Relaxed structures: LaRhGeO

Films of LaRhGeO with (100) faces were cut to different thicknesses. Each has the bulk's composition, and bare surfaces. Indices refer to the conventional cell of the ordered crystal (P4/nmm). The in-plane lattice was held at the bulk's, and all atoms relaxed.

The (100) surface of LaRhGeO (P4/nmm), 4.1 Å film, relaxed in r2SCAN (VASP):
8
Lattice="4.1296 0 0 0 8.6654 0 0 0 15.0519" pbc="T T F"
Ge 0 0.675 5.847
Rh 2.065 0.245 6.724
O 2.065 4.82 6.686
La 0 5.752 7.032
La 2.065 2.913 8.02
Rh 0 8.42 8.328
O 0 3.846 8.366
Ge 2.065 7.99 9.205

The (100) surface of LaRhGeO (P4/nmm), 4.1 Å film, relaxed in PBEsol (VASP):
8
Lattice="4.1019 0 0 0 8.4929 0 0 0 15.0519" pbc="T T F"
Ge 0 0.655 5.826
Rh 2.051 0.218 6.731
O 2.051 4.704 6.678
La 0 5.646 7.014
La 2.051 2.847 8.038
Rh 0 8.275 8.321
O 0 3.788 8.374
Ge 2.051 7.838 9.226

The (100) surface of LaRhGeO (P4/nmm), 6.2 Å film, relaxed in r2SCAN (VASP):
12
Lattice="4.1296 0 0 0 8.6654 0 0 0 17.1039" pbc="T T F"
Ge 0 1.144 6.456
Rh 2.065 0.05 6.64
O 2.065 4.55 6.557
La 0 5.53 6.593
La 2.065 3.152 8.552
O 0 4.298 8.552
Ge 2.065 7.263 8.552
Rh 0 8.584 8.552
Rh 2.065 0.05 10.464
O 2.065 4.55 10.547
La 0 5.53 10.511
Ge 0 1.144 10.648

The (100) surface of LaRhGeO (P4/nmm), 6.2 Å film, relaxed in PBEsol (VASP):
12
Lattice="4.1019 0 0 0 8.4929 0 0 0 17.1039" pbc="T T F"
Ge 0 1.147 6.454
O 2.051 4.454 6.572
La 0 5.434 6.604
Rh 2.051 0.049 6.66
La 2.051 3.074 8.552
O 0 4.216 8.552
Ge 2.051 7.074 8.552
Rh 0 8.4 8.552
Rh 2.051 0.049 10.444
O 2.051 4.454 10.532
La 0 5.434 10.5
Ge 0 1.147 10.65

The (100) surface of LaRhGeO (P4/nmm), 8.2 Å film, relaxed in r2SCAN (VASP):
16
Lattice="4.1296 0 0 0 8.6654 0 0 0 19.1558" pbc="T T F"
Ge 0 1.042 6.409
O 2.065 4.617 6.53
La 0 5.623 6.628
Rh 2.065 8.626 6.647
La 2.065 3.191 8.436
O 0 4.349 8.528
Rh 0 8.602 8.554
Ge 2.065 7.286 8.658
Ge 0 1.379 10.498
Rh 2.065 0.064 10.602
O 2.065 4.316 10.628
La 0 5.474 10.719
Rh 0 0.039 12.509
La 2.065 3.042 12.528
O 0 4.048 12.625
Ge 2.065 7.624 12.746

The (100) surface of LaRhGeO (P4/nmm), 8.2 Å film, relaxed in PBEsol (VASP):
16
Lattice="4.1019 0 0 0 8.4929 0 0 0 19.1558" pbc="T T F"
Ge 0 1.055 6.415
O 2.051 4.532 6.548
La 0 5.533 6.645
Rh 2.051 8.47 6.677
La 2.051 3.118 8.447
O 0 4.268 8.534
Rh 0 8.43 8.563
Ge 2.051 7.102 8.668
Ge 0 1.391 10.488
Rh 2.051 0.063 10.592
O 2.051 4.225 10.622
La 0 5.374 10.709
Rh 0 0.023 12.479
La 2.051 2.96 12.511
O 0 3.961 12.608
Ge 2.051 7.438 12.741
